Relaxed point defects in CaTi2O5 (P21)

Each is one defect in a periodic cell, named by the atoms that it adds and removes. Nearby atoms may have rearranged, and its site needn't be the most stable one. Unless it was free, the lattice is the bulk crystal's, which may come from another functional.

O in place of one Ti atom (Ca32O161Ti63, charge -3, atomic moments summing to 0.8 μB), loosely relaxed in r2SCAN:
256
Lattice="-10.8544 0 -0.0244 -5.4272 10.7613 -0.0122 -0.0335 0 -24.6205" pbc="T T T"
Ti -12.256 2.754 -24.642
Ti -4.118 5.452 -24.623
O -10.672 9.276 -24.352
O -13.386 9.721 -24.357
O -10.67 3.897 -24.346
O -5.245 3.9 -24.334
O -7.959 4.351 -24.346
O -2.535 4.351 -24.339
O -5.245 9.28 -24.33
O -7.958 9.732 -24.348
O -9.672 0.506 -22.767
O -4.244 0.492 -22.761
O -6.925 2.368 -22.759
O -1.489 2.358 -22.754
O -4.27 5.9 -22.755
O -12.322 7.719 -22.761
O -6.927 7.744 -22.751
Ca -6.596 0.048 -22.747
Ca -1.174 0.036 -22.703
Ca -9.319 2.823 -22.714
Ca -3.886 2.815 -22.718
Ca -12.015 5.396 -22.748
Ca -6.607 5.416 -22.72
O -9.668 5.872 -22.75
Ca -14.738 8.205 -22.745
Ca -9.319 8.197 -22.731
O -7.982 4.341 -21.151
O -2.584 4.346 -21.214
O -13.413 9.72 -21.246
O -8.006 9.738 -21.159
O -10.707 3.907 -21.114
O -5.278 3.903 -21.117
O -10.701 9.26 -21.116
O -5.283 9.279 -21.113
Ti -9.483 0.091 -20.86
Ti -4.096 0.102 -20.84
Ti -12.248 2.769 -20.804
Ti -6.798 2.761 -20.828
Ti -9.502 5.488 -20.823
Ti -4.058 5.477 -20.833
Ti -12.245 8.131 -20.846
Ti -6.822 8.134 -20.821
O -13.902 7.081 -20.651
O -5.754 1.173 -20.57
O -8.459 1.678 -20.614
O -3.046 1.675 -20.628
O -8.484 7.079 -20.621
O -11.152 1.202 -20.525
O -11.171 6.578 -20.456
O -5.752 6.585 -20.48
O -12.403 3.166 -18.999
O -9.341 5.079 -18.957
O -3.948 5.131 -18.963
O -12.334 8.58 -18.962
O -6.904 8.567 -18.96
O -14.709 10.409 -19.003
Ca -1.639 0.134 -18.873
Ca -9.743 2.759 -18.931
Ca -4.189 2.8 -18.856
O -6.782 3.054 -18.933
Ca -4.334 8.104 -18.912
Ca -9.737 8.165 -18.896
O -9.471 10.56 -18.939
Ca -6.943 0.14 -18.833
Ca -6.958 5.427 -18.79
Ca -12.423 5.445 -18.746
O -11.024 1.366 -17.526
O -8.265 1.558 -17.417
O -8.317 6.935 -17.425
O -13.75 6.99 -17.404
O -2.882 1.543 -17.348
Ti -9.719 0.049 -17.161
O -11.024 6.778 -17.211
O -5.602 6.761 -17.216
O -10.85 4.047 -17.13
O -5.412 4.061 -17.1
Ti -9.677 5.422 -17.051
Ti -12.377 8.153 -17.075
O -5.409 9.43 -17.093
O -10.877 9.492 -17.094
Ti -4.199 0.029 -16.952
Ti -6.959 2.765 -16.974
Ti -4.25 5.427 -16.996
Ti -6.948 8.101 -17.046
Ti -1.442 2.665 -16.91
O -5.56 1.413 -16.734
O -2.665 4.297 -16.675
O -8.087 4.285 -16.643
O -8.116 9.627 -16.646
O -13.582 9.701 -16.489
O -9.949 0.818 -15.284
O -1.558 2.779 -15.062
O -9.525 5.666 -15.104
O -4.159 5.669 -15.084
O -12.197 8.068 -15.089
O -6.809 8.114 -15.088
O -4.055 0.215 -14.987
O -6.902 2.765 -14.995
Ti -5.436 1.522 -14.662
Ti -2.673 4.152 -14.732
Ti -8.09 9.62 -14.658
Ti -8.162 4.218 -14.647
Ti -13.395 9.459 -14.621
Ti -10.818 6.872 -14.497
Ti -5.438 6.915 -14.494
O -9.275 0.284 -14.305
O -4.181 2.933 -14.287
O -12.207 5.497 -14.277
O -14.934 8.31 -14.268
O -6.673 0.064 -14.223
O -1.374 0.055 -14.238
O -9.549 3.109 -14.248
O -6.779 5.55 -14.215
O -9.538 8.271 -14.247
O -5.46 1.546 -12.693
O -2.743 4.189 -12.673
O -10.881 6.884 -12.663
O -8.108 4.211 -12.606
O -5.424 6.937 -12.648
O -13.473 9.52 -12.613
O -8.145 9.564 -12.628
Ti -9.579 2.781 -12.462
Ti -1.308 0.292 -12.421
O -10.916 1.577 -12.399
Ti -6.79 0.206 -12.255
Ti -4.083 2.859 -12.312
Ti -12.3 5.516 -12.323
Ti -6.863 5.508 -12.273
Ti -14.889 8.282 -12.293
Ti -9.435 8.307 -12.3
O -13.6 6.877 -11.954
O -8.15 1.508 -11.935
O -2.765 1.508 -11.935
O -10.855 4.238 -11.929
O -5.42 4.239 -11.873
O -8.153 6.899 -11.909
O -10.829 9.616 -11.874
O -5.419 9.626 -11.908
O -14.959 8.212 -10.353
O -6.764 0.216 -10.291
O -1.374 0.204 -10.253
O -4.106 2.83 -10.339
O -9.512 2.862 -10.308
O -12.213 5.585 -10.344
O -6.771 5.589 -10.274
O -9.532 8.207 -10.313
Ti -10.852 4.215 -10.073
Ti -2.733 1.539 -9.962
Ti -8.214 1.592 -9.97
Ti -5.442 4.231 -9.977
Ti -13.599 6.927 -9.971
Ti -10.874 9.617 -9.982
Ti -5.496 9.659 -10.042
Ti -8.176 6.936 -9.939
O -9.478 0.087 -9.595
O -4.038 0.102 -9.589
O -12.208 2.924 -9.605
O -6.793 2.907 -9.604
O -9.481 5.473 -9.583
O -4.027 5.473 -9.587
O -12.229 8.286 -9.615
O -6.787 8.295 -9.59
O -8.252 1.612 -7.995
O -2.824 1.62 -7.99
O -13.677 6.991 -8.008
O -8.249 6.994 -7.988
O -10.723 9.45 -7.76
O -5.294 4.063 -7.747
Ti -12.091 8.094 -7.652
Ti -9.361 0.053 -7.639
Ti -3.929 0.076 -7.625
O -10.925 1.357 -7.564
O -5.503 1.359 -7.554
Ti -12.081 2.718 -7.645
Ti -6.669 2.707 -7.644
O -10.721 4.067 -7.614
Ti -9.369 5.436 -7.626
Ti -3.935 5.441 -7.618
O -10.926 6.745 -7.565
O -5.502 6.734 -7.56
Ti -6.651 8.097 -7.634
O -5.293 9.446 -7.629
O -7.994 4.275 -7.26
O -13.421 9.651 -7.269
O -8.006 9.658 -7.26
O -2.579 4.271 -7.239
Ca -9.331 2.778 -5.878
Ca -14.758 8.155 -5.881
Ca -9.325 8.167 -5.874
Ca -3.902 2.773 -5.844
Ca -11.999 5.456 -5.766
Ca -6.591 0.093 -5.746
Ca -1.141 0.075 -5.746
O -4.064 0.436 -5.717
O -9.454 0.453 -5.724
O -6.936 2.441 -5.717
O -1.53 2.415 -5.703
Ca -6.592 5.469 -5.747
O -9.458 5.844 -5.718
O -4.065 5.819 -5.717
O -12.364 7.812 -5.731
O -6.948 7.808 -5.714
O -10.593 3.895 -4.211
O -5.164 3.89 -4.182
O -10.591 9.266 -4.198
O -5.163 9.276 -4.195
O -7.855 4.398 -4.054
O -2.43 4.396 -4.051
O -13.279 9.775 -4.066
O -7.854 9.78 -4.063
Ti -4.092 0.049 -3.826
Ti -9.515 0.051 -3.843
Ti -6.841 2.787 -3.821
Ti -1.413 2.784 -3.811
Ti -9.518 5.432 -3.838
Ti -4.091 5.429 -3.822
Ti -12.264 8.163 -3.838
Ti -6.841 8.167 -3.821
O -11.057 1.211 -3.573
O -5.636 1.207 -3.56
O -11.06 6.587 -3.566
O -5.633 6.595 -3.558
O -8.347 1.674 -3.51
O -2.93 1.674 -3.505
O -13.779 7.055 -3.536
O -8.347 7.056 -3.503
Ca -12.446 5.502 -1.952
Ca -7.016 0.123 -1.945
Ca -1.593 0.131 -1.937
Ca -9.746 2.717 -1.944
Ca -4.316 2.722 -1.932
O -12.085 3.192 -1.944
O -6.656 3.198 -1.925
O -9.416 5.045 -1.932
O -3.992 5.054 -1.923
Ca -7.017 5.508 -1.944
Ca -9.744 8.095 -1.943
Ca -4.314 8.094 -1.934
O -12.086 8.568 -1.936
O -6.654 8.583 -1.926
O -14.841 10.424 -1.947
O -9.419 10.423 -1.938
O -11.08 1.209 -0.364
O -8.365 1.65 -0.351
O -11.078 6.587 -0.353
O -5.657 6.597 -0.351
O -13.792 7.033 -0.356
O -5.656 1.212 -0.343
O -2.941 1.651 -0.343
O -8.368 7.036 -0.343
Ti -9.513 0.07 -0.033
Ti -4.077 0.069 -0.02
Ti -6.799 2.762 -0.023
Ti -9.506 5.45 -0.027
Ti -12.223 8.14 -0.036
Ti -6.793 8.142 -0.023

O in place of one Ti atom (Ca32O161Ti63, charge -5, atomic moments summing to 0.9 μB), loosely relaxed in r2SCAN:
256
Lattice="-10.8544 0 -0.0244 -5.4272 10.7613 -0.0122 -0.0335 0 -24.6205" pbc="T T T"
Ti -9.537 0.086 -24.616
Ti -4.112 0.082 -24.612
Ti -12.253 2.759 -24.626
Ti -6.822 2.765 -24.623
Ti -9.536 5.458 -24.631
Ti -4.112 5.469 -24.607
Ti -12.252 8.139 -24.629
Ti -6.816 8.148 -24.622
O -10.655 3.892 -24.356
O -2.521 4.367 -24.355
O -10.658 9.273 -24.359
O -5.229 9.27 -24.352
O -13.365 9.727 -24.38
O -5.229 3.899 -24.349
O -7.943 4.355 -24.344
O -7.947 9.741 -24.339
O -9.655 0.482 -22.799
O -4.269 0.508 -22.761
O -6.882 2.375 -22.764
O -1.496 2.382 -22.773
O -9.671 5.881 -22.771
O -4.271 5.903 -22.769
O -12.322 7.719 -22.784
O -6.897 7.753 -22.757
Ca -6.609 0.044 -22.709
Ca -1.148 0.058 -22.676
Ca -9.313 2.813 -22.686
Ca -3.882 2.832 -22.693
Ca -12.003 5.401 -22.727
Ca -6.596 5.412 -22.691
Ca -14.736 8.224 -22.707
Ca -9.301 8.215 -22.712
O -13.427 9.704 -21.27
O -8.002 4.34 -21.177
O -2.588 4.357 -21.246
O -8.005 9.757 -21.179
O -10.702 3.914 -21.086
O -5.287 3.907 -21.097
O -10.701 9.274 -21.121
O -5.289 9.284 -21.062
Ti -9.447 0.093 -20.768
Ti -4.067 0.115 -20.813
Ti -6.756 2.744 -20.796
Ti -12.219 2.773 -20.776
Ti -9.467 5.506 -20.823
Ti -4.02 5.495 -20.807
Ti -12.212 8.138 -20.814
Ti -6.779 8.121 -20.798
O -8.467 1.707 -20.709
O -3.073 1.707 -20.66
O -13.923 7.105 -20.68
O -8.5 7.111 -20.692
O -11.184 1.186 -20.64
O -5.779 1.158 -20.512
O -11.18 6.562 -20.501
O -5.771 6.562 -20.505
O -1.637 3.167 -18.984
O -3.898 5.146 -18.974
O -9.285 5.177 -18.959
O -12.374 8.534 -18.992
O -7.027 8.519 -18.966
O -14.66 10.499 -19.001
Ca -1.525 0.071 -18.904
Ca -9.453 2.857 -18.932
O -6.935 3.077 -18.931
O -9.391 10.582 -18.938
Ca -14.948 8.222 -18.794
Ca -9.57 8.17 -18.835
Ca -6.911 0.083 -18.681
Ca -4.007 2.809 -18.744
Ca -12.31 5.425 -18.712
Ca -6.862 5.45 -18.738
O -10.888 1.454 -17.985
O -13.622 6.876 -17.365
O -2.74 1.442 -17.29
O -8.204 1.523 -17.291
O -8.196 6.878 -17.331
O -10.852 4.106 -17.198
O -5.447 4.129 -17.192
O -10.9 6.822 -17.241
O -5.477 6.852 -17.248
O -10.87 9.54 -17.176
O -5.486 9.572 -17.19
Ti -9.604 5.477 -17.026
Ti -4.149 5.454 -17.001
Ti -12.288 8.17 -17.018
Ti -6.824 8.155 -17.03
Ti -4.103 0.061 -16.946
Ti -9.729 0.232 -16.882
Ti -12.114 2.624 -16.885
Ti -6.886 2.797 -16.945
O -5.471 1.461 -16.752
O -2.718 4.205 -16.68
O -13.569 9.56 -16.703
O -8.109 4.238 -16.617
O -8.179 9.526 -16.601
O -10.874 1.486 -16.012
O -9.569 5.609 -15.074
O -4.209 5.635 -15.1
O -12.139 8.085 -15.114
O -6.76 8.118 -15.07
O -9.366 0.054 -14.973
O -4.063 0.181 -14.974
O -6.845 2.793 -14.988
O -1.59 2.863 -14.955
Ti -2.718 4.153 -14.71
Ti -13.59 9.604 -14.725
Ti -5.441 1.493 -14.638
Ti -8.197 4.184 -14.638
Ti -8.112 9.576 -14.636
Ti -10.865 6.873 -14.48
Ti -5.453 6.88 -14.463
O -4.199 2.911 -14.257
O -9.494 2.969 -14.254
O -14.907 8.2 -14.254
O -1.394 0.021 -14.218
O -6.717 0.09 -14.247
O -12.259 5.532 -14.249
O -6.816 5.533 -14.2
O -9.506 8.215 -14.217
O -5.461 1.507 -12.682
O -8.169 4.221 -12.599
O -2.798 4.212 -12.631
O -10.911 6.883 -12.635
O -5.451 6.904 -12.616
O -13.56 9.57 -12.646
O -8.19 9.563 -12.596
Ti -9.598 2.752 -12.456
Ti -1.329 0.267 -12.42
O -10.895 1.515 -12.392
Ti -6.835 0.178 -12.296
Ti -4.101 2.844 -12.304
Ti -12.329 5.516 -12.31
Ti -6.9 5.498 -12.26
Ti -14.896 8.273 -12.32
Ti -9.463 8.287 -12.277
O -8.161 1.509 -11.938
O -2.762 1.515 -11.925
O -10.894 4.208 -11.936
O -5.472 4.202 -11.865
O -13.606 6.894 -11.933
O -8.177 6.892 -11.886
O -10.88 9.588 -11.875
O -5.461 9.587 -11.903
O -6.788 0.212 -10.3
O -9.532 2.846 -10.305
O -4.128 2.816 -10.328
O -12.223 5.585 -10.327
O -6.789 5.583 -10.26
O -14.98 8.203 -10.346
O -9.561 8.198 -10.293
O -1.388 0.195 -10.238
Ti -10.873 4.211 -10.081
Ti -2.744 1.532 -9.954
Ti -8.233 1.578 -9.966
Ti -5.464 4.22 -9.976
Ti -13.63 6.934 -9.957
Ti -10.909 9.627 -9.986
Ti -5.511 9.641 -10.043
Ti -8.201 6.933 -9.918
O -9.49 0.07 -9.591
O -4.053 0.089 -9.585
O -12.222 2.924 -9.596
O -6.814 2.903 -9.593
O -9.49 5.453 -9.574
O -4.041 5.459 -9.58
O -12.253 8.291 -9.602
O -6.809 8.289 -9.575
O -8.286 1.619 -7.991
O -2.858 1.629 -7.984
O -13.715 7.004 -7.994
O -8.287 7.003 -7.97
O -5.282 4.024 -7.716
O -10.71 9.412 -7.729
Ti -9.366 0.043 -7.626
Ti -3.934 0.065 -7.615
O -10.972 1.306 -7.596
O -5.549 1.306 -7.584
Ti -12.08 2.699 -7.634
Ti -6.669 2.688 -7.636
O -10.707 4.024 -7.58
Ti -9.376 5.422 -7.611
Ti -3.941 5.432 -7.607
O -10.973 6.687 -7.596
O -5.552 6.681 -7.583
Ti -12.087 8.074 -7.641
Ti -6.65 8.08 -7.619
O -5.279 9.405 -7.603
O -13.415 9.657 -7.259
O -7.991 4.278 -7.243
O -2.576 4.277 -7.228
O -8.001 9.663 -7.245
Ca -9.312 2.778 -5.843
Ca -3.888 2.778 -5.827
Ca -11.987 5.449 -5.754
Ca -14.731 8.163 -5.849
Ca -9.311 8.17 -5.848
Ca -6.576 0.082 -5.734
Ca -1.127 0.067 -5.732
O -4.088 0.446 -5.717
O -9.483 0.456 -5.728
O -6.926 2.424 -5.717
O -1.525 2.402 -5.702
Ca -6.579 5.46 -5.736
O -9.488 5.85 -5.716
O -4.088 5.829 -5.718
O -12.348 7.801 -5.731
O -6.943 7.796 -5.709
O -10.601 3.892 -4.205
O -5.172 3.89 -4.186
O -10.596 9.268 -4.197
O -5.172 9.273 -4.19
O -7.866 4.389 -4.071
O -2.443 4.389 -4.068
O -13.29 9.766 -4.086
O -7.866 9.773 -4.076
Ti -9.516 0.05 -3.821
Ti -4.09 0.051 -3.809
Ti -6.834 2.786 -3.808
Ti -1.409 2.783 -3.799
Ti -9.518 5.432 -3.822
Ti -4.091 5.431 -3.808
Ti -12.256 8.165 -3.82
Ti -6.836 8.165 -3.807
O -11.069 1.206 -3.565
O -11.068 6.58 -3.555
O -5.645 1.202 -3.545
O -8.358 1.678 -3.519
O -2.94 1.675 -3.504
O -5.643 6.591 -3.547
O -13.788 7.057 -3.542
O -8.358 7.056 -3.504
O -12.089 3.199 -1.955
O -12.081 8.572 -1.95
O -14.834 10.426 -1.963
Ca -7.022 0.119 -1.922
Ca -1.595 0.132 -1.914
Ca -9.748 2.713 -1.925
Ca -4.317 2.724 -1.912
O -6.657 3.204 -1.933
O -9.403 5.037 -1.938
O -3.989 5.05 -1.935
Ca -12.453 5.503 -1.935
Ca -7.018 5.508 -1.925
Ca -9.742 8.099 -1.919
Ca -4.315 8.104 -1.917
O -6.663 8.589 -1.932
O -9.409 10.421 -1.94
O -11.072 1.215 -0.376
O -5.646 1.215 -0.362
O -8.351 1.655 -0.355
O -11.067 6.587 -0.375
O -5.649 6.601 -0.367
O -13.784 7.036 -0.374
O -2.935 1.653 -0.347
O -8.356 7.035 -0.345

Ca in place of one O atom (Ca33O159Ti64, charge +4), loosely relaxed in r2SCAN:
256
Lattice="-10.8544 0 -0.0244 -5.4272 10.7613 -0.0122 -0.0335 0 -24.6205" pbc="T T T"
O -10.677 3.931 -24.353
O -13.396 9.695 -24.383
O -5.25 3.911 -24.331
O -7.953 4.312 -24.313
O -2.534 4.33 -24.324
O -10.673 9.313 -24.347
O -5.256 9.303 -24.327
O -7.974 9.715 -24.314
Ca -6.623 0.002 -22.841
Ca -1.172 0.023 -22.755
Ca -9.352 2.778 -22.847
Ca -3.879 2.838 -22.775
Ca -12.011 5.45 -22.809
O -12.268 7.794 -22.767
Ca -14.753 8.179 -22.803
Ca -9.333 8.199 -22.77
O -9.615 0.459 -22.735
O -4.267 0.524 -22.686
O -6.839 2.379 -22.715
O -1.429 2.351 -22.744
Ca -6.641 5.435 -22.728
O -9.535 5.835 -22.724
O -4.256 5.852 -22.731
O -6.891 7.763 -22.717
O -10.632 3.9 -21.16
O -2.532 4.318 -21.192
O -10.663 9.323 -21.055
O -13.336 9.741 -21.123
O -7.957 9.731 -21.093
Ti -6.769 2.714 -20.965
O -5.231 3.914 -20.964
O -5.229 9.292 -21.05
Ti -9.489 0.113 -20.893
Ti -12.222 2.784 -20.947
Ti -9.533 5.518 -20.874
Ti -4.054 5.501 -20.872
Ti -6.801 8.146 -20.866
Ti -12.246 8.167 -20.92
Ti -4.086 0.122 -20.849
O -7.897 4.297 -20.809
O -13.828 7.095 -20.723
O -8.336 1.637 -20.609
O -2.89 1.63 -20.594
O -11.093 6.596 -20.59
O -8.384 7.026 -20.574
O -11.042 1.247 -20.501
O -5.658 6.609 -20.471
O -5.621 1.349 -20.281
Ca -9.747 2.843 -19.21
Ca -1.569 0.082 -18.991
Ca -3.983 2.891 -19.026
O -12.257 3.238 -18.962
Ca -4.265 8.108 -19.047
Ca -9.696 8.193 -18.994
Ca -6.965 0.08 -18.897
O -9.568 5.216 -18.878
O -3.732 5.28 -18.949
Ca -12.29 5.594 -18.862
Ca -7.067 5.596 -18.932
O -12.218 8.377 -18.905
O -6.841 8.446 -18.887
O -14.741 10.449 -18.919
O -9.382 10.509 -18.896
O -7.739 2.149 -17.955
O -5.5 4.166 -17.711
O -10.889 1.318 -17.361
O -2.771 1.503 -17.419
O -8.381 6.944 -17.387
O -13.791 7.028 -17.29
Ti -1.437 2.718 -17.107
Ti -4.06 5.574 -17.066
O -10.822 9.482 -17.061
Ti -15.208 10.522 -17.113
Ti -4.104 0.053 -17.002
O -10.675 3.925 -16.976
Ti -9.612 5.437 -16.982
Ti -7.006 8.075 -17
Ti -12.275 8.26 -17.008
O -5.34 9.146 -17.034
Ti -6.544 2.996 -16.872
O -5.646 6.645 -16.769
O -11.07 6.732 -16.754
O -5.379 1.507 -16.687
O -2.691 4.194 -16.669
O -13.454 9.802 -16.651
O -8.053 9.64 -16.589
O -8.029 4.367 -16.531
Ca -9.19 2.39 -16.237
O -9.616 0.366 -15.161
O -1.383 2.66 -15.077
O -4.08 5.526 -15.073
O -4.064 0.164 -14.962
O -6.901 2.792 -15.011
O -9.5 5.638 -14.954
O -6.898 8.096 -15.001
O -12.333 8.216 -14.999
Ti -2.733 4.172 -14.699
Ti -5.406 6.931 -14.69
Ti -13.574 9.622 -14.674
Ti -5.402 1.454 -14.613
Ti -10.949 6.872 -14.649
Ti -8.207 9.502 -14.609
Ti -8.109 4.418 -14.498
O -15.007 8.318 -14.359
O -6.815 0.164 -14.277
Ti -11.051 1.422 -14.327
O -4.126 2.873 -14.297
O -12.226 5.467 -14.311
O -9.61 8.257 -14.291
O -1.373 0.026 -14.16
O -9.599 2.945 -14.154
O -6.705 5.518 -14.219
O -5.469 1.516 -12.689
O -2.737 4.165 -12.698
O -10.941 6.875 -12.725
O -5.425 6.927 -12.727
O -13.651 9.641 -12.719
O -8.141 4.273 -12.585
O -8.241 9.538 -12.632
O -10.958 1.503 -12.532
Ti -6.849 0.201 -12.27
Ti -9.496 2.938 -12.265
Ti -4.112 2.867 -12.295
Ti -12.297 5.525 -12.296
Ti -9.601 8.196 -12.286
Ti -14.956 8.267 -12.313
Ti -6.746 5.631 -12.195
Ti -1.505 0.071 -12.139
O -13.607 6.906 -11.978
O -8.18 1.549 -11.94
O -2.789 1.489 -11.918
O -10.885 4.23 -11.892
O -5.435 4.232 -11.89
O -8.177 6.909 -11.938
O -10.933 9.579 -11.912
O -5.49 9.569 -11.873
O -14.986 8.209 -10.38
O -9.598 8.194 -10.351
O -6.796 0.225 -10.325
O -9.568 2.843 -10.305
O -4.144 2.832 -10.341
O -12.227 5.595 -10.345
O -6.751 5.626 -10.294
O -1.394 0.179 -10.247
Ti -8.205 1.572 -9.954
Ti -10.892 4.244 -9.953
Ti -13.606 6.936 -9.978
Ti -8.208 6.956 -9.955
Ti -10.909 9.631 -9.976
Ti -2.78 1.577 -9.932
Ti -5.445 4.229 -9.931
Ti -5.443 9.596 -9.922
O -9.471 0.1 -9.638
O -4.061 0.096 -9.618
O -12.265 2.906 -9.646
O -6.832 2.916 -9.63
O -9.466 5.48 -9.63
O -4.032 5.482 -9.626
O -12.264 8.295 -9.638
O -6.838 8.283 -9.624
O -8.254 1.6 -8.003
O -2.837 1.606 -7.989
O -13.685 6.987 -8.026
O -8.264 6.988 -7.999
O -10.743 4.072 -7.838
O -5.311 4.075 -7.843
O -5.31 9.446 -7.844
O -10.75 9.456 -7.82
Ti -9.361 0.055 -7.653
Ti -12.097 2.697 -7.673
Ti -6.671 2.703 -7.666
Ti -9.36 5.434 -7.65
Ti -12.094 8.078 -7.671
Ti -6.675 8.076 -7.654
Ti -3.941 0.045 -7.644
O -10.935 1.353 -7.591
O -5.502 1.368 -7.575
Ti -3.929 5.443 -7.643
O -10.936 6.733 -7.597
O -5.508 6.737 -7.574
O -8.013 4.262 -7.27
O -2.59 4.261 -7.273
O -13.45 9.637 -7.289
O -8.015 9.644 -7.279
Ca -9.336 2.765 -5.854
Ca -6.598 0.077 -5.761
O -9.495 0.414 -5.75
Ca -3.897 2.762 -5.845
Ca -12.028 5.463 -5.765
Ca -14.75 8.144 -5.85
Ca -9.332 8.145 -5.849
Ca -1.181 0.09 -5.737
O -4.068 0.412 -5.735
O -6.926 2.443 -5.74
O -1.486 2.46 -5.728
Ca -6.596 5.477 -5.748
O -9.501 5.796 -5.746
O -4.06 5.796 -5.737
O -12.339 7.829 -5.749
O -6.92 7.84 -5.735
O -10.585 3.885 -4.176
O -5.163 3.888 -4.179
O -10.587 9.269 -4.177
O -5.163 9.271 -4.168
O -7.854 4.384 -4.066
O -13.284 9.761 -4.072
O -7.858 9.769 -4.05
O -2.429 4.387 -4.039
Ti -9.509 0.049 -3.87
Ti -4.084 0.051 -3.854
Ti -12.248 2.784 -3.867
Ti -6.824 2.779 -3.88
Ti -9.509 5.429 -3.864
Ti -4.081 5.427 -3.85
Ti -12.247 8.156 -3.866
Ti -6.823 8.169 -3.85
O -11.043 1.216 -3.582
O -5.616 1.22 -3.564
O -11.041 6.589 -3.572
O -5.614 6.603 -3.573
O -13.761 7.041 -3.561
O -8.331 7.04 -3.551
O -8.33 1.658 -3.547
O -2.905 1.661 -3.547
Ca -6.989 0.116 -1.978
Ca -1.566 0.135 -1.958
Ca -9.722 2.703 -1.983
Ca -4.28 2.708 -1.976
Ca -12.429 5.51 -1.972
Ca -6.984 5.529 -1.982
Ca -9.707 8.101 -1.978
Ca -4.292 8.084 -1.961
O -12.086 3.181 -1.941
O -6.652 3.2 -1.933
O -9.381 5.046 -1.929
O -3.993 5.058 -1.92
O -12.066 8.554 -1.943
O -6.66 8.568 -1.919
O -14.833 10.435 -1.95
O -9.403 10.45 -1.924
O -11.049 1.222 -0.337
O -5.642 1.22 -0.324
O -8.34 1.652 -0.306
O -2.924 1.656 -0.302
O -11.043 6.592 -0.313
O -5.637 6.607 -0.318
O -13.766 7.02 -0.328
O -8.342 7.032 -0.328
Ti -9.523 0.048 -0.089
Ti -4.085 0.067 -0.055
Ti -12.232 2.784 -0.091
Ti -6.791 2.79 -0.131
Ti -9.496 5.436 -0.082
Ti -12.223 8.151 -0.096
Ti -6.806 8.156 -0.066
Ti -4.103 5.438 -0.05
